Relaxed crystal structures

Al9O3N7 (R3m), relaxed in r2SCAN:
{"group": "R3m", "cell": {"a": 3.116, "c": 68.018}, "sites": [["Al", "3a", 0, 0, 0], ["Al", "3a", 0, 0, 0.7076], ["Al", "3a", 0, 0, 0.0763], ["Al", "3a", 0, 0, 0.7785], ["Al", "3a", 0, 0, 0.1482], ["Al", "3a", 0, 0, 0.8514], ["Al", "3a", 0, 0, 0.2206], ["Al", "3a", 0, 0, 0.9232], ["Al", "3a", 0, 0, 0.2922], ["O", "3a", 0, 0, 0.6797], ["O", "3a", 0, 0, 0.8144], ["O", "3a", 0, 0, 0.3197], ["N", "3a", 0, 0, 0.0471], ["N", "3a", 0, 0, 0.7493], ["N", "3a", 0, 0, 0.1183], ["N", "3a", 0, 0, 0.1776], ["N", "3a", 0, 0, 0.8803], ["N", "3a", 0, 0, 0.2495], ["N", "3a", 0, 0, 0.952]]}

CaB2O4 (C2/c), relaxed in r2SCAN:
{"group": "C2/c", "cell": {"a": 34.984, "b": 4.278, "c": 6.181, "beta": 94.54}, "sites": [["Ca", "4e", 0, 0.2732, 0.25], ["Ca", "8f", 0.1665, 0.7736, 0.3246], ["B", "8f", 0.0641, 0.8282, 0.4024], ["B", "8f", 0.1024, 0.3282, 0.4198], ["B", "8f", 0.2307, 0.3334, 0.2244], ["O", "8f", 0.0288, 0.7273, 0.422], ["O", "8f", 0.0692, 0.1517, 0.3816], ["O", "8f", 0.1377, 0.2268, 0.4715], ["O", "8f", 0.0973, 0.6516, 0.3945], ["O", "8f", 0.1952, 0.2328, 0.18], ["O", "8f", 0.2358, 0.6567, 0.2512]]}

Ca2PtO4 (P-62m), relaxed in r2SCAN:
{"group": "P-62m", "cell": {"a": 9.59, "c": 3.203}, "sites": [["Pt", "3f", 0.3187, 0, 0], ["Ca", "1a", 0, 0, 0], ["Ca", "2d", "1/3", "2/3", 0.5], ["Ca", "3g", 0.6806, 0, 0.5], ["O", "3g", 0.1776, 0, 0.5], ["O", "3g", 0.4452, 0, 0.5], ["O", "6j", 0.4447, 0.2457, 0]]}

Ca2PtO4 (Pbca), relaxed in r2SCAN:
{"group": "Pbca", "cell": {"a": 5.168, "b": 5.68, "c": 12.088}, "sites": [["Pt", "4a", 0, 0, 0], ["Ca", "8c", -0.0039, 0.0764, 0.3471], ["O", "8c", 0.181, 0.3063, 0.0357], ["O", "8c", 0.9342, 0.9836, 0.1661]]}
